Relaxed point defects in Ga2Si2O7 (C2/c)

Each is one defect in a periodic cell, named by the atoms that it adds and removes. Nearby atoms may have rearranged, and its site needn't be the most stable one. Unless it was free, the lattice is the bulk crystal's, which may come from another functional.

One Ga vacancy (Ga19O70Si20, net moment 3 μB), relaxed in r2SCAN:
109
Lattice="10.4245 -3.9592 -0.0315 6.7326 3.9592 -8.8383 17.5913 0 8.7648" pbc="T T T"
O 14.418 1.323 -7.94
O 11.561 2.738 -7.913
O 17.447 0.141 -7.651
Si 14.367 -0.013 -7.073
O 9.406 3.577 -6.648
Si 18.32 0.017 -6.257
O 15.227 0.141 -5.677
O 22.219 0.163 -5.725
O 11.334 1.307 -5.374
O 18.24 1.343 -5.371
O 7.245 2.715 -5.391
O 14.195 2.71 -5.375
Ga 15.916 -1.445 -4.691
Ga 12.423 2.536 -4.651
Ga 22.117 1.445 -4.333
Ga 8.227 1.431 -4.234
Ga 15.108 1.385 -4.24
O 12.799 -1.258 -3.618
O 9.453 2.602 -3.579
O 6.476 1.273 -3.451
O 20.385 1.253 -3.531
O 13.394 1.315 -3.409
O 16.288 2.52 -3.379
O 15.806 -0.186 -3.3
O 22.743 -0.116 -3.316
O 8.889 -0.136 -3.193
Si 19.762 -0.037 -2.719
Si 5.786 0.024 -2.625
Si 12.792 -0.014 -2.597
Si 26.642 -0.009 -2.648
O 18.221 0.299 -2.392
O 25.114 0.4 -2.321
O 11.274 0.384 -2.155
O 4.281 0.456 -2.216
Si 16.71 -0.031 -1.943
Si 23.597 0.041 -1.934
Si 30.587 0.01 -1.888
Si 9.749 -0.003 -1.792
O 13.747 -0.261 -1.333
O 20.571 -0.14 -1.287
O 27.488 -0.121 -1.257
O 6.649 -0.112 -1.223
O 16.113 1.342 -1.226
O 12.522 -2.716 -1.011
O 23.423 -1.285 -0.983
O 22.969 1.23 -1.012
O 9.055 1.271 -0.999
O 20.102 2.635 -0.987
O 9.643 -1.322 -0.891
O 16.612 -1.257 -0.93
Ga 28.175 1.43 -0.257
Ga 10.813 -2.533 -0.214
Ga 17.741 -2.519 -0.233
Ga 21.211 1.428 -0.24
Ga 13.558 -1.35 0.086
Ga 20.453 -1.416 0.116
Ga 23.977 2.518 0.146
Ga 6.574 -1.417 0.158
Ga 16.893 2.532 0.167
O 14.658 -2.588 0.847
O 18.113 1.329 0.792
O 25.08 1.254 0.833
O 11.807 -1.238 0.922
O 18.707 -1.241 0.906
O 11.107 1.335 0.918
O 22.218 2.698 0.892
O 25.738 -1.351 1.042
O 21.12 0.143 1.145
O 28.083 0.16 1.13
O 7.26 0.134 1.187
O 14.048 0.161 1.318
Si 25.027 -0.08 1.736
Si 18.06 0.035 1.721
Si 4.175 0.042 1.756
Si 11.125 0 1.769
O 30.455 -0.468 2.083
O 23.499 -0.448 2.143
O 16.534 -0.343 2.134
O 9.63 -0.455 2.23
Si 21.998 -0.021 2.537
Si 28.955 -0.02 2.507
Si 8.116 -0.009 2.589
Si 15.057 0.063 2.635
O 18.923 0.159 3.122
O 12.001 0.147 3.167
O 25.858 0.147 3.162
O 28.272 -1.268 3.336
O 18.444 -2.628 3.421
O 21.323 -1.262 3.389
O 14.392 -1.236 3.402
O 21.935 1.306 3.422
O 25.401 -2.647 3.574
Ga 19.582 -1.422 4.143
Ga 12.651 -1.419 4.194
Ga 26.56 -1.395 4.168
Ga 22.315 -2.533 4.53
Ga 18.854 1.438 4.532
O 20.551 -2.776 5.266
O 27.558 -2.691 5.323
O 16.505 -1.316 5.277
O 23.422 -1.31 5.27
O 19.516 -0.148 5.54
O 12.553 -0.142 5.591
Si 16.452 0.012 6.17
O 25.364 -3.527 6.546
Si 20.366 0.008 6.949
O 17.307 -0.167 7.57
O 23.185 -2.698 7.785
O 20.313 -1.338 7.808
